Relaxed structures from a DFT study of these cases:
- N on Si's site with added H near the interface of Al2O3 on Si(001)
- N on Si's site near the interface of Al2O3 on Si(001)

They can include metastable forms and reference structures, such as a clean host or a free molecule. Learned potentials proposed many of the starting structures, and made any amorphous part.

A periodic cell (Al54H5NO93Si103, charge -2), relaxed in r2SCAN:
256
Lattice="10.8885 0 0 0 10.8885 0 0.0498 0.3116 31.9149" pbc="T T T"
O 1.444 4.221 0.038
O 4.041 7.076 0.098
Si 8.368 2.565 0.549
Si 0.235 5.278 0.533
Si 5.113 5.903 0.53
Si 6.01 10.407 0.495
Si 7.742 8.739 0.633
Si 10.703 0.429 0.676
Si 2.561 3.169 0.693
Si 3.048 8.236 0.713
Si 6.876 1.31 1.843
Si 1.392 6.94 1.81
Si 6.814 6.949 1.839
Si 9.569 4.143 1.882
Si 9.509 9.673 1.868
Si 1.438 1.528 1.959
Si 4.114 4.316 1.973
Si 4.32 9.654 2.002
Si 2.852 0.134 3.238
Si 5.525 2.817 3.153
Si 8.213 5.568 3.172
Si 0.045 8.294 3.175
Si 8.224 0.103 3.345
Si 0.017 2.832 3.329
Si 2.721 5.633 3.312
Si 5.554 8.242 3.376
Si 4.17 1.515 4.605
Si 6.868 4.188 4.553
Si 9.574 6.933 4.57
Si 1.431 9.649 4.557
Si 9.579 1.466 4.684
Si 1.401 4.221 4.652
Si 4.124 6.927 4.679
Si 6.903 9.605 4.712
Si 0.086 0.097 5.976
Si 5.521 0.135 5.984
Si 2.788 2.849 5.985
Si 8.209 2.854 5.983
Si 5.509 5.529 5.964
Si 0.037 5.584 5.981
Si 8.261 8.242 6.035
Si 2.769 8.311 5.984
Si 1.427 1.47 7.349
Si 4.161 4.193 7.349
Si 9.58 4.201 7.343
Si 1.421 6.936 7.344
Si 4.152 9.659 7.333
Si 6.871 1.489 7.372
Si 6.873 6.864 7.368
Si 9.622 9.639 7.356
Si 2.803 0.117 8.699
Si 8.264 0.125 8.716
Si 0.042 2.829 8.713
Si 5.507 2.847 8.734
Si 2.801 5.566 8.693
Si 0.074 8.287 8.715
Si 5.52 8.288 8.687
Si 8.219 5.49 8.75
Si 1.425 4.202 10.043
Si 9.589 6.908 10.034
Si 4.148 1.476 10.068
Si 9.583 1.483 10.142
Si 4.179 6.918 10.058
Si 1.452 9.643 10.058
Si 6.888 9.649 10.057
Si 6.901 4.102 10.17
Si 0.128 0.124 11.433
Si 5.552 0.156 11.411
Si 2.766 2.83 11.409
Si 0.055 5.565 11.392
Si 5.583 5.589 11.425
Si 2.791 8.264 11.406
Si 8.248 8.259 11.395
Si 8.165 2.678 11.645
Si 4.166 4.219 12.674
Si 9.564 4.235 12.74
Si 9.663 9.585 12.71
Si 4.181 9.661 12.668
Si 1.412 6.914 12.767
Si 6.93 6.947 12.847
Si 1.414 1.524 12.851
Si 6.678 1.317 13.17
H 8.803 10.437 13.572
Si 2.842 5.533 14.005
Si 2.913 0.137 14.078
Si 0.081 8.288 14.14
Si 5.537 8.39 14.077
Si 10.837 2.922 14.155
Si 5.426 2.988 14.203
Si 8.32 5.582 14.225
N 6.92 0.346 14.503
Si 4.154 6.975 15.252
Si 1.478 4.214 15.357
Si 1.462 9.737 15.383
Si 9.455 1.621 15.511
Si 6.71 9.896 15.498
Si 4.145 1.56 15.563
Si 6.891 4.246 15.583
Si 9.644 7.004 15.643
Si 0.466 0.709 16.391
Si 2.204 2.327 16.555
Si 5.796 6.051 16.622
Si 2.68 8.164 16.601
Si 0.534 5.833 16.728
Si 8.052 8.366 16.856
Si 8.051 2.726 17.04
Si 5.598 0.463 17.079
O 6.863 7.227 17.101
O 1.592 7.036 17.178
O 6.982 1.405 17.535
H 0.255 0.39 17.846
O 3.588 8.734 17.8
H 5.125 5.588 17.853
O 2.178 2.404 18.236
O 0.42 5.078 18.195
O 8.533 8.924 18.308
O 8.273 3.342 18.518
O 5.184 0.447 18.753
Al 1.588 0.871 19.221
Al 1.056 3.647 19.204
O 1.508 10.039 19.306
Al 7.007 0.943 19.371
Al 3.706 8.299 19.452
O 8.774 0.666 19.62
O 2.492 4.701 19.585
O 5.415 7.634 19.616
O 0.351 2.084 19.714
Al 1.145 6.072 19.709
O 7.891 5.639 19.84
O 5.409 4.69 19.86
Al 8.649 9.707 19.884
Al 6.227 6.166 20.03
O 2.235 7.491 20.024
Al 7.606 3.795 20.13
O 10.67 7.232 20.072
O 6.572 2.313 20.349
Al 0.842 8.796 20.346
O 6.912 10.216 20.326
Al 4.423 0.247 20.39
O 2.866 1.07 20.485
Al 9.824 1.647 20.626
Al 3.88 4.432 20.57
O 0.276 4.704 20.566
Al 9.097 6.659 20.666
O 4.279 9.436 20.692
O 10.153 9.649 20.805
Al 6.022 8.765 20.931
O 8.057 8.131 21.053
O 9.063 3.178 21.185
O 4.105 3.049 21.643
O 6.11 6.599 21.794
O 5.198 0.75 21.932
Al 2.787 1.903 22.035
O 3.393 5.505 22.01
O 10.57 0.957 22.065
Al 5.832 2.515 22.061
O 6.913 4.067 22.075
Al 10.398 4.457 22.112
O 1.359 9.223 22.116
O 9.063 5.729 22.214
O 1.505 3.114 22.392
Al 10.63 10.055 22.508
Al 4.646 6.475 22.74
O 6.205 9.144 22.721
O 7.351 1.68 22.931
Al 8.191 8.456 22.853
Al 6.654 10.943 22.884
Al 8.308 3.133 22.976
Al 2.151 4.652 22.964
O 0.696 5.61 23.051
Al 7.209 5.595 23.081
O 9.978 8.317 23.174
O 2.159 0.895 23.325
O 3.974 7.974 23.254
O 8.333 10.222 23.261
Al 2.413 8.768 23.397
Al 0.416 1.85 23.494
O 10.054 3.206 23.459
Al 10.885 6.999 23.928
O 7.647 7.169 23.947
O 5.276 2.747 23.975
O 5.467 5.599 24.003
O 7.935 4.372 24.313
Al 4.977 9.182 24.259
O 10.754 10.807 24.255
O 2.97 4.15 24.432
O 5.716 10.83 24.491
O 1.455 7.834 24.565
Al 4.736 4.223 24.698
O 3.178 9.746 24.734
Al 9.132 10.478 24.834
Al 2.111 0.444 25.07
Al 5.058 1.426 25.076
O 1.021 2.069 25.293
O 10.249 6.17 25.356
Al 8.867 5.075 25.585
Al 7.397 7.689 25.627
O 5.71 8.305 25.644
O 3.427 1.57 25.686
O 8.556 9.047 25.717
Al 2.311 3.156 25.839
O 8.553 0.608 26.189
Al 2.006 8.455 26.173
O 7.723 6.118 26.444
O 1.424 10.229 26.439
O 4.493 4.349 26.483
O 5.862 2.009 26.56
O 1.846 4.908 26.577
O 9.865 4.235 26.81
O 3.47 7.443 26.751
Al 0.278 5.76 26.906
Al 3.398 5.711 27.056
Al 7.348 1.376 27.17
O 0.802 7.534 27.173
Al 5.188 8.121 27.413
Al 8.224 9.76 27.369
O 2.743 2.89 27.722
Al 4.725 2.869 27.672
O 7.238 8.304 27.7
Al 0.405 10.868 27.746
Al 9.668 2.985 27.989
O 9.933 9.732 27.971
O 7.956 2.658 28.167
Al 7.614 6.603 28.17
O 7.048 10.899 28.22
O 10.61 1.526 28.332
O 5.648 6.547 28.257
O 4.675 9.435 28.375
O 9.434 6.903 28.537
Al 10.647 8.14 28.477
O 0.507 5.245 28.678
O 4.431 1.36 28.782
Al 1.9 4.205 28.831
O 3.317 5.283 28.839
Al 2.701 1.551 28.946
O 5.603 3.78 28.949
O 1.803 10.947 28.929
Al 5.451 10.757 29.123
O 7.958 5.233 29.289
Al 5 5.402 29.412
Al 7.285 3.643 29.531
Al 9.812 5.419 29.62
O 9.899 3.521 29.677
O 1.636 2.709 29.868
O 0.578 8.584 29.877
Al 10.848 2.084 30.181
Al 1.416 9.943 30.373
O 5.707 10.905 30.84
O 0.41 0.433 31.021
O 5.535 5.547 31.025
O 7.541 3.155 31.15
O 10.296 6.008 31.172
H 8.199 8.673 31.157
H 3.413 2.856 31.516
O 2.635 9.599 31.494
O 9.791 1.976 31.869

A periodic cell (Al54H5NO93Si103, charge -1, net moment 1 μB), relaxed in r2SCAN:
256
Lattice="10.8885 0 0 0 10.8885 0 0.0498 0.3116 31.9149" pbc="T T T"
O 1.451 4.235 0.029
O 4.04 7.087 0.094
Si 8.373 2.576 0.538
Si 0.241 5.29 0.521
Si 5.112 5.915 0.524
Si 6.01 10.423 0.485
Si 7.738 8.752 0.621
Si 10.702 0.439 0.667
Si 2.565 3.179 0.683
Si 3.05 8.249 0.703
Si 6.876 1.327 1.828
Si 1.391 6.955 1.795
Si 6.811 6.965 1.83
Si 1.436 1.542 1.949
Si 9.571 4.157 1.868
Si 9.5 9.687 1.857
Si 4.112 4.329 1.966
Si 4.319 9.67 1.991
Si 5.523 2.826 3.135
Si 2.848 0.146 3.223
Si 8.211 5.581 3.153
Si 0.038 8.307 3.155
Si 8.217 0.123 3.33
Si 0.014 2.846 3.315
Si 2.717 5.649 3.296
Si 5.551 8.259 3.365
Si 6.864 4.199 4.529
Si 9.567 6.95 4.548
Si 1.421 9.662 4.535
Si 4.168 1.527 4.585
Si 1.395 4.239 4.632
Si 9.574 1.483 4.671
Si 4.115 6.944 4.661
Si 6.895 9.632 4.696
Si 5.499 5.537 5.933
Si 0.082 0.112 5.955
Si 5.501 0.146 5.978
Si 2.788 2.866 5.953
Si 8.202 2.872 5.966
Si 0.032 5.607 5.958
Si 2.75 8.321 5.962
Si 8.256 8.27 6.005
Si 1.435 1.487 7.313
Si 6.859 1.507 7.348
Si 4.145 4.213 7.325
Si 9.576 4.23 7.317
Si 6.856 6.893 7.314
Si 1.41 6.952 7.336
Si 9.623 9.65 7.335
Si 4.116 9.665 7.318
Si 5.468 8.259 8.647
Si 2.773 0.126 8.693
Si 8.249 0.129 8.677
Si 0.068 2.863 8.658
Si 5.49 2.87 8.702
Si 2.787 5.577 8.684
Si 8.222 5.562 8.694
Si 0.073 8.309 8.713
Si 4.124 1.496 10.036
Si 9.615 1.508 10.041
Si 1.424 4.217 10.044
Si 9.59 6.936 10.034
Si 6.853 9.612 9.968
Si 6.868 4.217 10.069
Si 4.139 6.916 10.083
Si 1.425 9.662 10.088
Si 5.528 0.116 11.308
Si 0.058 0.141 11.44
Si 2.757 2.829 11.411
Si 8.225 2.84 11.408
Si 0.059 5.593 11.393
Si 2.767 8.28 11.443
Si 8.192 8.266 11.366
Si 5.547 5.583 11.457
Si 7.035 1.249 12.7
Si 4.235 4.094 12.724
Si 9.566 4.254 12.734
Si 4.197 9.68 12.688
Si 9.351 9.799 12.689
Si 1.384 1.522 12.84
Si 1.339 6.966 12.817
Si 6.913 6.958 12.864
N 8.137 10.908 13.336
Si 2.864 5.506 14.011
Si 5.621 2.675 14.129
Si 5.548 8.428 14.131
Si 2.857 10.988 14.069
Si 10.826 2.922 14.155
Si 8.276 5.545 14.229
Si 10.724 8.391 14.16
H 8.457 0.364 14.271
Si 4.184 6.957 15.275
Si 1.481 4.197 15.359
Si 1.402 9.682 15.355
Si 6.876 4.1 15.517
Si 4.164 1.444 15.562
Si 9.511 1.683 15.658
Si 9.553 6.94 15.705
Si 6.6 9.519 15.958
Si 0.509 0.659 16.425
Si 2.228 2.305 16.563
Si 5.668 5.763 16.636
Si 2.661 8.134 16.588
Si 0.518 5.8 16.743
Si 8.007 2.71 17.101
O 1.563 7.02 17.15
Si 7.884 7.955 17.149
Si 5.594 0.414 17.153
O 6.828 6.672 17.465
O 6.957 1.376 17.585
H 4.793 5.162 17.666
O 3.548 8.748 17.78
H 0.306 0.321 17.869
O 2.213 2.374 18.236
O 0.433 5.051 18.206
O 8.224 3.365 18.545
O 8.462 8.634 18.499
O 5.168 0.39 18.793
Al 1.079 3.628 19.225
Al 1.614 0.853 19.261
O 1.549 10.02 19.327
Al 7.005 0.901 19.444
Al 3.704 8.321 19.443
O 8.77 0.605 19.635
O 2.521 4.681 19.577
O 5.415 7.68 19.559
O 0.349 2.06 19.684
Al 1.171 6.05 19.742
O 5.463 4.721 19.818
O 7.938 5.642 19.894
Al 6.278 6.217 19.907
O 2.255 7.475 20.008
Al 8.63 9.632 19.972
O 10.705 7.208 20.119
Al 7.579 3.811 20.178
O 6.565 2.297 20.373
Al 0.867 8.777 20.369
O 6.893 10.175 20.381
Al 4.419 0.209 20.454
O 2.881 1.068 20.515
Al 9.828 1.624 20.624
Al 3.932 4.445 20.55
O 0.308 4.674 20.581
Al 9.128 6.66 20.72
O 4.26 9.401 20.747
O 10.181 9.635 20.811
Al 6.001 8.695 21.004
O 8.098 8.129 21.131
O 9.065 3.154 21.186
O 4.133 3.062 21.63
O 6.091 6.679 21.72
O 5.194 0.745 21.973
O 3.413 5.512 21.982
O 10.606 0.95 22.051
Al 2.816 1.92 22.058
Al 5.839 2.512 22.09
O 6.922 4.079 22.068
Al 10.434 4.44 22.136
O 1.382 9.215 22.128
O 9.095 5.711 22.253
O 1.525 3.12 22.397
Al 10.656 10.053 22.516
Al 4.66 6.489 22.71
O 6.212 9.147 22.773
O 7.356 1.684 22.941
Al 8.215 8.466 22.91
Al 6.663 10.941 22.915
Al 8.327 3.129 22.98
Al 2.182 4.661 22.955
O 0.726 5.615 23.053
Al 7.236 5.596 23.084
O 10.002 8.327 23.204
O 2.182 0.902 23.337
O 3.987 7.965 23.281
O 8.351 10.237 23.267
Al 2.436 8.77 23.415
Al 0.432 1.832 23.506
O 10.071 3.189 23.463
Al 10.91 6.998 23.941
O 5.285 2.755 23.974
O 5.496 5.595 23.951
O 7.657 7.161 23.963
O 7.946 4.364 24.316
Al 4.99 9.185 24.285
O 10.765 10.832 24.252
O 2.997 4.162 24.423
O 5.739 10.838 24.526
O 1.473 7.84 24.58
Al 4.759 4.241 24.693
O 3.201 9.759 24.741
Al 9.148 10.497 24.841
Al 2.144 0.456 25.084
Al 5.078 1.44 25.087
O 1.044 2.075 25.299
O 10.258 6.171 25.358
Al 8.876 5.075 25.589
Al 7.406 7.69 25.649
O 3.45 1.588 25.7
O 5.719 8.298 25.659
O 8.56 9.06 25.709
Al 2.325 3.176 25.838
O 8.575 0.622 26.196
Al 2.014 8.459 26.189
O 1.437 10.236 26.438
O 4.509 4.371 26.476
O 7.73 6.113 26.452
O 5.884 2.036 26.56
O 1.856 4.923 26.559
O 9.877 4.239 26.813
O 3.479 7.453 26.763
Al 0.288 5.763 26.909
Al 3.4 5.72 27.055
Al 7.363 1.386 27.171
O 0.81 7.538 27.18
Al 5.193 8.125 27.423
Al 8.236 9.768 27.368
O 2.752 2.91 27.725
Al 4.735 2.883 27.667
O 7.259 8.307 27.696
Al 0.414 10.876 27.74
Al 9.68 2.991 27.99
O 9.944 9.737 27.968
O 7.969 2.663 28.174
Al 7.625 6.606 28.176
O 7.056 10.905 28.213
O 10.622 1.532 28.333
O 5.665 6.559 28.268
O 4.684 9.44 28.382
O 9.446 6.904 28.536
Al 10.655 8.145 28.482
O 0.522 5.246 28.679
O 4.441 1.37 28.77
Al 1.914 4.211 28.848
O 3.325 5.295 28.839
Al 2.712 1.558 28.937
O 5.61 3.791 28.947
O 1.811 10.955 28.924
Al 5.459 10.769 29.114
O 7.969 5.238 29.295
Al 5.008 5.411 29.411
Al 7.29 3.65 29.526
Al 9.822 5.422 29.615
O 9.914 3.527 29.679
O 1.652 2.71 29.875
O 0.583 8.59 29.884
Al 10.861 2.088 30.173
Al 1.423 9.952 30.366
O 5.709 10.924 30.833
O 0.413 0.439 31.019
O 5.539 5.552 31.027
O 7.541 3.162 31.145
H 8.196 8.684 31.148
O 10.299 6.021 31.167
H 3.425 2.863 31.517
O 2.642 9.619 31.49
O 9.793 1.985 31.868

A periodic cell (Al54H5NO93Si103, charge -1, net moment 1 μB), relaxed in r2SCAN:
256
Lattice="10.8885 0 0 0 10.8885 0 0.0498 0.3116 31.9149" pbc="T T T"
O 1.473 4.247 0.028
O 4.061 7.096 0.1
Si 8.388 2.581 0.548
Si 0.258 5.296 0.524
Si 5.131 5.92 0.529
Si 6.029 10.431 0.494
Si 7.763 8.763 0.632
Si 10.721 0.439 0.678
Si 2.587 3.192 0.687
Si 3.066 8.255 0.71
Si 6.898 1.336 1.847
Si 1.411 6.96 1.808
Si 6.834 6.971 1.834
Si 9.591 4.164 1.874
Si 9.527 9.69 1.874
Si 1.46 1.55 1.95
Si 4.134 4.338 1.977
Si 4.337 9.677 1.998
Si 2.873 0.159 3.235
Si 5.546 2.842 3.156
Si 8.236 5.593 3.164
Si 0.069 8.315 3.178
Si 8.252 0.133 3.344
Si 0.041 2.857 3.32
Si 2.743 5.659 3.311
Si 5.576 8.269 3.371
Si 4.191 1.538 4.603
Si 1.42 4.246 4.644
Si 6.892 4.217 4.55
Si 9.593 6.957 4.567
Si 1.456 9.674 4.559
Si 9.615 1.492 4.684
Si 4.145 6.956 4.677
Si 6.924 9.643 4.7
Si 0.127 0.131 5.985
Si 5.537 0.159 5.986
Si 2.809 2.877 5.976
Si 8.232 2.876 5.972
Si 0.059 5.609 5.975
Si 5.533 5.564 5.964
Si 2.794 8.339 5.988
Si 8.287 8.291 6.018
Si 4.173 4.224 7.338
Si 9.603 4.218 7.328
Si 6.893 6.932 7.347
Si 1.437 6.967 7.342
Si 4.174 9.683 7.346
Si 1.485 1.494 7.367
Si 6.89 1.518 7.364
Si 9.648 9.677 7.352
Si 2.865 0.144 8.745
Si 8.271 0.148 8.71
Si 0.071 2.846 8.699
Si 5.521 2.882 8.717
Si 2.815 5.593 8.687
Si 8.26 5.57 8.687
Si 0.107 8.336 8.713
Si 5.536 8.32 8.712
Si 1.445 4.218 10.032
Si 9.612 6.958 10.011
Si 4.246 1.495 10.125
Si 9.611 1.496 10.116
Si 6.888 4.246 10.064
Si 4.171 6.946 10.073
Si 1.462 9.692 10.085
Si 6.925 9.667 10.087
Si 2.777 2.826 11.393
Si 8.216 2.893 11.443
Si 0.104 5.638 11.355
Si 5.567 5.617 11.449
Si 2.808 8.306 11.432
Si 8.293 8.279 11.413
Si 5.704 0.21 11.526
Si 0.054 10.964 11.472
Si 4.172 4.183 12.687
Si 9.568 4.352 12.682
Si 4.223 9.713 12.686
Si 1.391 1.511 12.795
Si 1.429 6.932 12.801
Si 9.548 9.623 12.817
Si 6.931 6.986 12.853
Si 6.994 1.634 13.048
Si 10.843 2.988 14.025
Si 2.852 5.514 14.017
H 8.437 10.974 13.997
Si 10.862 8.242 14.133
Si 5.537 8.432 14.115
Si 2.829 10.973 14.055
Si 5.398 2.887 14.206
Si 8.254 5.566 14.237
N 8.063 1.024 14.314
Si 1.431 4.209 15.349
Si 4.14 7.005 15.277
Si 1.373 9.668 15.346
Si 9.307 1.763 15.35
Si 4.04 1.452 15.563
Si 6.76 4.217 15.555
Si 9.554 6.951 15.695
Si 6.563 9.542 15.927
Si 0.24 0.59 16.28
Si 2.03 2.24 16.509
Si 2.621 8.16 16.614
Si 0.484 5.812 16.744
Si 5.627 5.892 16.68
Si 7.88 2.732 17.034
Si 5.524 0.414 17.119
Si 7.897 8.022 17.115
O 1.547 7.014 17.176
O 6.912 1.369 17.525
O 6.834 6.765 17.458
H 10.828 0.323 17.722
H 4.766 5.315 17.733
O 3.524 8.749 17.809
O 2.103 2.301 18.18
O 0.402 5.034 18.196
O 8.242 3.333 18.474
O 8.486 8.681 18.467
O 5.144 0.401 18.775
Al 1.033 3.614 19.216
Al 1.565 0.848 19.269
O 1.42 10.033 19.255
Al 6.978 0.886 19.407
Al 3.699 8.276 19.451
O 8.741 0.6 19.62
O 2.493 4.641 19.558
O 5.395 7.637 19.589
O 0.304 2.05 19.685
Al 1.144 6.041 19.72
O 5.432 4.699 19.812
O 7.922 5.612 19.871
Al 6.26 6.18 19.953
O 2.225 7.469 20.002
Al 8.61 9.632 19.956
Al 7.594 3.782 20.136
O 10.675 7.201 20.092
O 6.559 2.292 20.334
Al 0.823 8.777 20.342
O 6.868 10.161 20.343
Al 4.397 0.201 20.432
O 2.846 1.043 20.502
Al 3.903 4.421 20.539
Al 9.795 1.601 20.628
O 0.282 4.671 20.57
Al 9.105 6.642 20.703
O 4.239 9.393 20.725
O 10.142 9.622 20.821
Al 5.988 8.697 20.988
O 8.064 8.109 21.109
O 9.047 3.141 21.164
O 4.114 3.035 21.611
O 6.09 6.633 21.744
O 5.187 0.733 21.943
O 10.587 0.935 22.047
Al 2.794 1.903 22.048
O 3.396 5.491 21.972
Al 5.829 2.5 22.064
O 6.908 4.06 22.059
Al 10.419 4.435 22.13
O 1.366 9.211 22.103
O 9.076 5.699 22.238
O 1.508 3.108 22.382
Al 10.636 10.038 22.516
Al 4.642 6.464 22.715
O 6.191 9.136 22.753
O 7.346 1.668 22.912
Al 8.2 8.447 22.896
Al 6.646 10.929 22.907
Al 8.306 3.121 22.967
Al 2.166 4.644 22.952
O 0.711 5.602 23.047
Al 7.212 5.581 23.081
O 9.987 8.308 23.192
O 2.164 0.888 23.328
O 3.969 7.95 23.263
O 8.33 10.217 23.262
O 10.052 3.176 23.445
Al 2.418 8.762 23.395
Al 0.414 1.819 23.501
Al 10.896 6.985 23.937
O 5.276 2.735 23.964
O 5.475 5.578 23.961
O 7.64 7.15 23.958
O 10.746 10.817 24.247
O 7.934 4.352 24.308
Al 4.972 9.171 24.276
O 2.985 4.137 24.413
O 5.721 10.826 24.51
O 1.458 7.834 24.565
Al 4.745 4.217 24.693
O 3.188 9.748 24.723
Al 9.129 10.485 24.837
Al 2.133 0.444 25.079
Al 5.067 1.427 25.087
O 1.031 2.065 25.29
O 10.246 6.155 25.351
Al 8.863 5.06 25.587
Al 7.394 7.679 25.646
O 3.437 1.575 25.695
O 5.706 8.29 25.652
O 8.549 9.047 25.706
Al 2.312 3.165 25.839
O 8.558 0.614 26.187
Al 2.001 8.446 26.18
O 7.721 6.101 26.448
O 1.43 10.225 26.432
O 4.495 4.353 26.475
O 1.849 4.917 26.541
O 5.874 2.023 26.559
O 9.868 4.223 26.808
O 3.468 7.444 26.759
Al 0.281 5.747 26.902
Al 3.39 5.709 27.055
Al 7.354 1.377 27.175
O 0.798 7.524 27.168
Al 5.184 8.116 27.422
Al 8.227 9.756 27.366
O 2.739 2.901 27.728
Al 4.728 2.874 27.673
O 7.249 8.294 27.689
Al 0.411 10.863 27.744
Al 9.675 2.981 27.995
O 9.937 9.727 27.961
O 7.962 2.652 28.178
Al 7.619 6.594 28.174
O 7.051 10.894 28.214
O 10.618 1.521 28.335
O 5.655 6.547 28.263
O 4.683 9.431 28.387
O 9.44 6.894 28.534
Al 10.649 8.135 28.476
O 0.519 5.232 28.671
O 4.436 1.361 28.773
O 3.319 5.284 28.84
Al 2.706 1.548 28.942
Al 1.908 4.199 28.868
O 1.809 10.944 28.923
O 5.605 3.783 28.951
Al 5.458 10.76 29.125
O 7.966 5.228 29.294
Al 5.003 5.405 29.415
Al 7.286 3.642 29.535
Al 9.821 5.414 29.619
O 9.914 3.519 29.68
O 1.649 2.698 29.886
O 0.587 8.585 29.869
Al 10.856 2.077 30.183
Al 1.424 9.942 30.369
O 5.724 10.927 30.84
O 0.416 0.43 31.024
O 5.543 5.554 31.027
O 7.553 3.162 31.153
O 10.316 6.017 31.163
H 8.224 8.701 31.158
H 3.446 2.887 31.512
O 2.648 9.612 31.489
O 9.807 1.985 31.875
